Relaxed surfaces of IrTi15O32 (C2)

Miller indices refer to the conventional cell with roughly a = 12.0 Å, b = 9.6 Å, c = 10.8 Å, beta = 116.8°. A slab's termination, or an adsorbate's site, needn't be the most stable one. Unless it was free, the lattice is the bulk crystal's, which may come from another functional.

A (31-2) slab with H2O added as an adsorbate (2 H, 3 Ir, 97 O and 45 Ti atoms, net moment 3 μB), relaxed in r2SCAN+U with the first 48 atoms held:
147
Lattice="10.8023 0 0 -5.1015 14.4893 0 0 0 24.1745" pbc="T T F"
O 0.528 1.038 6.058
O 8.009 2.893 6.226
O 4.688 4.681 6.222
O 1.361 6.476 6.219
O -1.973 8.306 6.231
O 5.493 10.132 6.233
O 2.173 11.947 6.232
O -1.142 13.731 6.222
O 3.254 2.022 6.823
O -0.082 3.835 6.829
O 7.396 5.668 6.847
O 0.718 9.286 6.845
O 4.863 12.924 6.819
O 6.627 0.241 6.872
O 4.052 7.467 6.857
O -2.619 11.108 6.873
Ti 4.698 0.684 7.032
Ti 1.323 2.441 6.967
Ti 8.809 4.3 7.023
Ti 5.481 6.102 7.032
Ti 2.125 7.917 7.019
Ti -1.198 9.735 7.029
Ti 6.263 11.528 7.025
Ti 2.936 13.366 7.023
O 5.598 2.404 7.631
O 2.261 4.177 7.602
O -1.049 6.015 7.623
O 6.414 7.825 7.614
O 3.062 9.639 7.607
O -0.247 11.448 7.628
O -3.526 13.321 7.648
Ir 0.043 0.052 7.697
O 8.969 0.678 7.656
Ti 7.479 1.854 7.695
Ti 4.121 3.638 7.66
Ti 0.798 5.436 7.664
Ti -2.536 7.264 7.684
Ti 4.908 9.046 7.705
Ti 1.595 10.89 7.694
Ti -1.722 12.714 7.679
O 0.93 1.698 8.558
O 8.369 3.509 8.57
O 5.043 5.293 8.563
O 1.69 7.111 8.553
O -1.629 8.929 8.565
O 5.814 10.724 8.574
O 2.505 12.556 8.565
O -0.841 14.362 8.568
O 4.774 8.786 9.633
O 7.28 1.549 9.681
O 3.955 3.337 9.689
O 0.645 5.153 9.675
O 8.11 6.957 9.703
O 1.422 10.596 9.677
O -1.898 12.387 9.687
O 5.519 14.149 9.693
Ti 8.149 3.115 10.529
Ti 4.812 4.883 10.504
Ti 1.477 6.712 10.519
Ti -1.854 8.493 10.534
Ti 5.623 10.313 10.481
Ti 2.269 12.148 10.532
Ti -1.074 13.954 10.543
O 2.543 0.711 10.623
Ti 0.67 1.275 10.567
O -0.799 2.529 10.591
O 6.661 4.353 10.638
O 3.34 6.158 10.581
O 0.016 7.967 10.613
O -3.336 9.753 10.606
O 4.123 11.558 10.62
O 0.785 13.4 10.598
O 1.568 2.92 11.135
O -0.955 10.18 11.146
O 6.515 11.968 11.138
O 3.167 13.796 11.135
Ti 6.797 0.567 11.188
O 4.924 1.12 11.172
Ti 3.438 2.36 11.242
Ti 0.112 4.202 11.202
O 9.053 4.751 11.152
O 5.748 6.569 11.199
O 2.373 8.406 11.176
Ti 0.902 9.652 11.222
Ti -2.426 11.427 11.198
Ti 5.025 13.202 11.202
Ti 7.576 6.02 11.296
Ir 4.246 7.828 11.314
O 0.173 0.301 12.078
O 7.661 2.118 12.063
O 4.259 3.954 12.062
O 0.959 5.75 12.072
O -2.38 7.566 12.104
O 5.094 9.365 12.123
O 1.749 11.188 12.085
O -1.594 12.982 12.086
O 6.619 0.147 13.139
O -0.126 3.808 13.144
O 3.221 2.09 13.219
O 3.982 7.373 13.233
O 0.664 9.231 13.183
O -2.654 11.01 13.165
O 4.819 12.823 13.172
O 7.368 5.586 13.262
O 5.992 3.063 14.024
Ti 4.14 3.634 14.034
O 9.298 1.204 14.14
Ti 7.43 1.818 14.056
Ti 0.758 5.406 14.116
Ti 1.567 10.806 14.145
Ti -1.742 12.579 14.103
Ti 5.63 14.456 14.107
O 2.616 4.864 14.16
O -0.725 6.649 14.153
Ti 8.214 7.161 14.163
O 6.74 8.438 14.192
Ti 4.896 9 14.245
O 3.417 10.26 14.173
O 0.093 12.071 14.171
O -3.272 13.844 14.231
Ti -0.566 2.955 14.645
Ti 3.521 6.54 14.725
Ti 0.2 8.378 14.681
Ti -3.104 10.163 14.676
Ti 4.358 11.989 14.683
Ti 1.065 13.821 14.651
Ir 2.753 1.033 14.77
O 0.849 1.619 14.79
O -0.841 14.25 14.794
O 8.335 3.374 14.89
Ti 6.884 4.738 14.854
O 4.98 5.221 14.912
O 1.616 7.022 14.907
O -1.694 8.827 14.897
O 5.781 10.634 14.925
O 2.454 12.453 14.883
O 6.838 0.797 15.514
O 3.665 2.568 15.507
O 0.203 4.349 15.525
O -2.313 11.56 15.535
O 5.085 13.421 15.541
O 7.692 6.174 15.623
O 4.309 7.97 15.61
O 0.995 9.778 15.555
H 5.368 3.377 16.665
H 6.784 2.83 16.827
O 6.293 3.661 16.755

A (31-2) slab with H2O added as an adsorbate (2 H, 3 Ir, 97 O and 45 Ti atoms, net moment 3 μB), relaxed in r2SCAN+U with the first 48 atoms held:
147
Lattice="10.8023 0 0 -5.1015 14.4893 0 0 0 24.1745" pbc="T T F"
O 0.528 1.038 6.058
O 8.009 2.893 6.226
O 4.688 4.681 6.222
O 1.361 6.476 6.219
O -1.973 8.306 6.231
O 5.493 10.132 6.233
O 2.173 11.947 6.232
O -1.142 13.731 6.222
O 3.254 2.022 6.823
O -0.082 3.835 6.829
O 7.396 5.668 6.847
O 0.718 9.286 6.845
O 4.863 12.924 6.819
O 6.627 0.241 6.872
O 4.052 7.467 6.857
O -2.619 11.108 6.873
Ti 4.698 0.684 7.032
Ti 1.323 2.441 6.967
Ti 8.809 4.3 7.023
Ti 5.481 6.102 7.032
Ti 2.125 7.917 7.019
Ti -1.198 9.735 7.029
Ti 6.263 11.528 7.025
Ti 2.936 13.366 7.023
O 5.598 2.404 7.631
O 2.261 4.177 7.602
O -1.049 6.015 7.623
O 6.414 7.825 7.614
O 3.062 9.639 7.607
O -0.247 11.448 7.628
O -3.526 13.321 7.648
Ir 0.043 0.052 7.697
O 8.969 0.678 7.656
Ti 7.479 1.854 7.695
Ti 4.121 3.638 7.66
Ti 0.798 5.436 7.664
Ti -2.536 7.264 7.684
Ti 4.908 9.046 7.705
Ti 1.595 10.89 7.694
Ti -1.722 12.714 7.679
O 0.93 1.698 8.558
O 8.369 3.509 8.57
O 5.043 5.293 8.563
O 1.69 7.111 8.553
O -1.629 8.929 8.565
O 5.814 10.724 8.574
O 2.505 12.556 8.565
O -0.841 14.362 8.568
O 4.766 8.791 9.632
O 7.291 1.547 9.689
O 3.951 3.341 9.699
O 0.649 5.149 9.667
O 8.121 6.964 9.668
O 1.415 10.586 9.699
O -1.897 12.384 9.688
O 5.521 14.15 9.696
Ti 8.151 3.1 10.541
Ti 4.805 4.874 10.516
Ti 1.48 6.717 10.508
Ti -1.835 8.531 10.522
Ti 5.616 10.322 10.479
Ti 2.249 12.128 10.53
Ti -1.07 13.953 10.543
O 2.545 0.707 10.635
Ti 0.682 1.264 10.574
O -0.795 2.522 10.595
O 6.668 4.359 10.608
O 3.34 6.155 10.581
O 0.016 7.963 10.626
O -3.336 9.765 10.593
O 4.114 11.56 10.621
O 0.782 13.392 10.612
O 1.577 2.913 11.148
O 9.062 4.754 11.132
O 6.505 11.974 11.141
O 3.16 13.798 11.138
Ti 6.8 0.572 11.204
O 4.929 1.117 11.155
Ti 0.113 4.189 11.186
Ti 7.578 6.02 11.197
O 5.752 6.577 11.163
O 2.371 8.399 11.197
O -0.958 10.175 11.172
Ti -2.443 11.439 11.201
Ti 5.004 13.21 11.204
Ti 3.449 2.365 11.262
Ir 4.249 7.825 11.309
Ti 0.904 9.64 11.295
O 0.161 0.303 12.086
O 7.637 2.14 12.082
O 4.304 3.94 12.083
O 0.989 5.729 12.055
O -2.402 7.576 12.063
O 5.087 9.368 12.116
O 1.745 11.184 12.104
O -1.603 12.984 12.09
O 6.611 0.162 13.15
O -0.121 3.806 13.134
O 3.283 2.065 13.226
O 7.357 5.599 13.169
O 4.007 7.357 13.23
O -2.678 11.018 13.162
O 4.796 12.829 13.174
O 0.667 9.214 13.257
O -0.697 6.676 14.024
Ti 7.425 1.791 14.123
Ti 4.136 3.61 14.106
Ti 0.776 5.437 14.053
Ti -2.544 7.223 14.061
Ti -1.751 12.576 14.105
Ti 5.604 14.454 14.116
O 9.284 1.228 14.164
O 5.997 3.06 14.152
O 2.64 4.858 14.156
O 6.735 8.445 14.157
Ti 4.889 9.001 14.236
O 3.405 10.247 14.178
Ti 1.542 10.766 14.162
O 0.072 12.044 14.178
O -3.312 13.828 14.243
Ti 1.043 13.797 14.643
Ti -0.57 2.994 14.65
Ti 6.928 4.784 14.692
Ti 3.56 6.524 14.726
Ti -3.133 10.174 14.672
Ti 4.326 11.988 14.68
Ir 2.712 1.018 14.753
O 0.824 1.629 14.793
Ti 0.202 8.348 14.845
O -0.861 14.244 14.761
O 8.332 3.412 14.89
O 5.024 5.227 14.938
O 1.644 7.001 14.91
O -1.716 8.828 14.872
O 5.764 10.636 14.924
O 2.437 12.441 14.873
O 6.851 0.733 15.527
O 3.564 2.556 15.519
O 0.18 4.423 15.51
O 7.778 6.181 15.539
O -2.328 11.556 15.537
O 5.052 13.421 15.542
O 4.319 7.97 15.608
O 1.004 9.787 15.619
H -1.341 7.029 16.681
H 0.071 6.465 16.826
O -0.41 7.303 16.753

A (31-2) slab with H2O added as an adsorbate (2 H, 3 Ir, 97 O and 45 Ti atoms, net moment 3 μB), relaxed in r2SCAN+U with the first 48 atoms held:
147
Lattice="10.8023 0 0 -5.1015 14.4893 0 0 0 24.1745" pbc="T T F"
O 0.528 1.038 6.058
O 8.009 2.893 6.226
O 4.688 4.681 6.222
O 1.361 6.476 6.219
O -1.973 8.306 6.231
O 5.493 10.132 6.233
O 2.173 11.947 6.232
O -1.142 13.731 6.222
O 3.254 2.022 6.823
O -0.082 3.835 6.829
O 7.396 5.668 6.847
O 0.718 9.286 6.845
O 4.863 12.924 6.819
O 6.627 0.241 6.872
O 4.052 7.467 6.857
O -2.619 11.108 6.873
Ti 4.698 0.684 7.032
Ti 1.323 2.441 6.967
Ti 8.809 4.3 7.023
Ti 5.481 6.102 7.032
Ti 2.125 7.917 7.019
Ti -1.198 9.735 7.029
Ti 6.263 11.528 7.025
Ti 2.936 13.366 7.023
O 5.598 2.404 7.631
O 2.261 4.177 7.602
O -1.049 6.015 7.623
O 6.414 7.825 7.614
O 3.062 9.639 7.607
O -0.247 11.448 7.628
O -3.526 13.321 7.648
Ir 0.043 0.052 7.697
O 8.969 0.678 7.656
Ti 7.479 1.854 7.695
Ti 4.121 3.638 7.66
Ti 0.798 5.436 7.664
Ti -2.536 7.264 7.684
Ti 4.908 9.046 7.705
Ti 1.595 10.89 7.694
Ti -1.722 12.714 7.679
O 0.93 1.698 8.558
O 8.369 3.509 8.57
O 5.043 5.293 8.563
O 1.69 7.111 8.553
O -1.629 8.929 8.565
O 5.814 10.724 8.574
O 2.505 12.556 8.565
O -0.841 14.362 8.568
O 4.77 8.788 9.632
O 7.284 1.547 9.691
O 3.948 3.338 9.719
O 0.651 5.145 9.68
O 8.12 6.964 9.68
O 1.423 10.593 9.676
O -1.907 12.385 9.675
O 5.515 14.137 9.681
Ti 8.143 3.106 10.541
Ti 4.788 4.837 10.516
Ti 1.481 6.699 10.521
Ti -1.837 8.509 10.536
Ti 5.618 10.315 10.48
Ti 2.258 12.157 10.53
Ti -1.075 13.97 10.524
O 2.534 0.699 10.643
Ti 0.68 1.284 10.553
O -0.8 2.528 10.59
O 6.661 4.354 10.621
O 3.338 6.143 10.592
O 0.022 7.962 10.611
O -3.336 9.755 10.596
O 4.119 11.56 10.609
O 0.783 13.402 10.595
O 9.054 4.751 11.141
O -0.95 10.175 11.139
O 6.512 11.968 11.148
O 3.157 13.797 11.141
Ti 6.792 0.578 11.206
O 4.92 1.114 11.171
O 1.566 2.91 11.166
Ti 0.099 4.201 11.208
Ti 7.565 6.03 11.221
O 5.757 6.58 11.175
O 2.377 8.397 11.179
Ti 0.916 9.643 11.217
Ti -2.431 11.424 11.177
Ti 5.013 13.2 11.183
Ir 4.252 7.816 11.307
Ti 3.431 2.352 11.353
O 0.128 0.312 12.057
O 7.627 2.137 12.084
O 4.288 3.935 12.113
O 0.958 5.743 12.08
O -2.378 7.567 12.088
O 5.09 9.36 12.117
O 1.753 11.184 12.083
O -1.57 12.961 12.063
O 6.596 0.152 13.156
O -0.138 3.802 13.152
O 7.361 5.596 13.186
O 4.003 7.351 13.225
O 0.671 9.224 13.18
O -2.642 10.998 13.157
O 4.79 12.825 13.166
O 3.236 2.005 13.252
Ti -1.752 12.615 14.031
Ti 5.638 14.461 14.04
O 9.279 1.203 14.142
Ti 7.418 1.777 14.121
Ti 4.092 3.561 14.137
Ti 0.758 5.401 14.121
Ti 8.226 7.2 14.145
Ti 1.57 10.806 14.137
O -3.292 13.841 14.069
O 5.959 3.02 14.168
O 2.611 4.837 14.19
O -0.724 6.657 14.153
O 6.752 8.466 14.18
Ti 4.897 9.005 14.234
O 3.43 10.266 14.169
O 0.087 12.054 14.151
Ti -0.596 2.961 14.655
Ti 6.885 4.756 14.685
Ti 3.545 6.521 14.719
Ti 0.217 8.374 14.681
Ti -3.098 10.194 14.684
Ti 4.365 12.002 14.689
Ti 1.044 13.792 14.657
O 0.802 1.594 14.831
O -0.862 14.22 14.821
Ir 2.699 0.992 14.887
O 8.311 3.393 14.881
O 4.989 5.202 14.921
O 1.627 7.017 14.894
O -1.691 8.841 14.905
O 5.782 10.642 14.929
O 2.456 12.443 14.891
O 6.864 0.721 15.537
O 0.183 4.352 15.531
O -2.363 11.644 15.53
O 5.16 13.42 15.536
O 3.547 2.548 15.6
O 7.667 6.162 15.556
O 4.316 7.966 15.597
O 1.006 9.776 15.553
H -2.573 13.57 16.615
H -3.902 14.322 16.639
O -2.938 14.474 16.683

A (31-2) slab (3 Ir, 96 O and 45 Ti atoms, net moment 3 μB), relaxed in r2SCAN+U with the first 48 atoms held:
144
Lattice="10.8023 0 0 -5.1015 14.4893 0 0 0 24.1745" pbc="T T F"
O 0.528 1.038 6.058
O 8.009 2.893 6.226
O 4.688 4.681 6.222
O 1.361 6.476 6.219
O -1.973 8.306 6.231
O 5.493 10.132 6.233
O 2.173 11.947 6.232
O -1.142 13.731 6.222
O 3.254 2.022 6.823
O -0.082 3.835 6.829
O 7.396 5.668 6.847
O 0.718 9.286 6.845
O 4.863 12.924 6.819
O 6.627 0.241 6.872
O 4.052 7.467 6.857
O -2.619 11.108 6.873
Ti 4.698 0.684 7.032
Ti 1.323 2.441 6.967
Ti 8.809 4.3 7.023
Ti 5.481 6.102 7.032
Ti 2.125 7.917 7.019
Ti -1.198 9.735 7.029
Ti 6.263 11.528 7.025
Ti 2.936 13.366 7.023
O 5.598 2.404 7.631
O 2.261 4.177 7.602
O -1.049 6.015 7.623
O 6.414 7.825 7.614
O 3.062 9.639 7.607
O -0.247 11.448 7.628
O -3.526 13.321 7.648
Ir 0.043 0.052 7.697
O 8.969 0.678 7.656
Ti 7.479 1.854 7.695
Ti 4.121 3.638 7.66
Ti 0.798 5.436 7.664
Ti -2.536 7.264 7.684
Ti 4.908 9.046 7.705
Ti 1.595 10.89 7.694
Ti -1.722 12.714 7.679
O 0.93 1.698 8.558
O 8.369 3.509 8.57
O 5.043 5.293 8.563
O 1.69 7.111 8.553
O -1.629 8.929 8.565
O 5.814 10.724 8.574
O 2.505 12.556 8.565
O -0.841 14.362 8.568
O 4.77 8.787 9.632
O 7.288 1.546 9.689
O 3.95 3.34 9.699
O 0.65 5.147 9.675
O 8.115 6.966 9.678
O 1.421 10.594 9.675
O -1.901 12.385 9.686
O 5.517 14.148 9.693
Ti 8.146 3.101 10.541
Ti 4.808 4.869 10.519
Ti 1.477 6.704 10.519
Ti -1.842 8.517 10.535
Ti 5.618 10.316 10.479
Ti 2.262 12.151 10.532
Ti -1.076 13.955 10.541
O 2.54 0.707 10.631
Ti 0.673 1.268 10.573
O -0.801 2.519 10.602
O 6.665 4.355 10.616
O 3.338 6.147 10.589
O 0.018 7.964 10.608
O -3.338 9.755 10.601
O 4.118 11.558 10.617
O 0.78 13.395 10.608
O 9.058 4.752 11.13
O -0.955 10.178 11.147
O 6.51 11.969 11.14
O 3.16 13.796 11.142
Ti 6.791 0.576 11.203
O 4.924 1.117 11.157
O 1.569 2.915 11.151
Ti 0.108 4.197 11.201
Ti 7.582 6.026 11.218
O 5.752 6.57 11.177
O 2.375 8.4 11.177
Ti 0.911 9.645 11.218
Ti -2.436 11.432 11.197
Ti 5.015 13.203 11.2
Ti 3.44 2.364 11.26
Ir 4.248 7.82 11.308
O 0.159 0.295 12.083
O 7.628 2.135 12.083
O 4.291 3.934 12.086
O 0.96 5.741 12.073
O -2.377 7.562 12.084
O 5.09 9.36 12.117
O 1.747 11.179 12.084
O -1.607 12.979 12.087
O 6.598 0.149 13.148
O -0.143 3.804 13.143
O 3.259 2.054 13.222
O 7.367 5.583 13.182
O 3.993 7.353 13.228
O 0.663 9.211 13.178
O -2.667 10.996 13.162
O 4.799 12.809 13.17
Ti 7.411 1.773 14.122
Ti 4.111 3.594 14.107
Ti 0.759 5.394 14.114
O -0.722 6.638 14.139
Ti 8.229 7.183 14.14
Ti 1.558 10.787 14.139
Ti -1.757 12.564 14.101
Ti 5.598 14.436 14.11
O 9.268 1.195 14.156
O 5.967 3.026 14.154
O 2.616 4.847 14.17
O 6.738 8.431 14.171
Ti 4.89 8.988 14.236
O 3.41 10.236 14.165
O 0.072 12.036 14.16
O -3.315 13.804 14.234
Ti -0.591 2.956 14.644
Ti 1.033 13.786 14.642
Ir 2.702 0.997 14.747
Ti 6.895 4.749 14.687
Ti 3.538 6.522 14.724
Ti 0.21 8.359 14.679
Ti -3.118 10.156 14.674
Ti 4.339 11.969 14.678
O 0.813 1.602 14.772
O -0.866 14.23 14.766
O 8.313 3.386 14.881
O 4.996 5.211 14.918
O 1.621 7.008 14.9
O -1.699 8.81 14.89
O 5.771 10.621 14.921
O 2.436 12.424 14.866
O 6.845 0.714 15.529
O 3.542 2.538 15.519
O 0.195 4.339 15.522
O -2.323 11.543 15.536
O 5.05 13.403 15.541
O 7.68 6.15 15.557
O 4.31 7.958 15.605
O 0.99 9.76 15.553
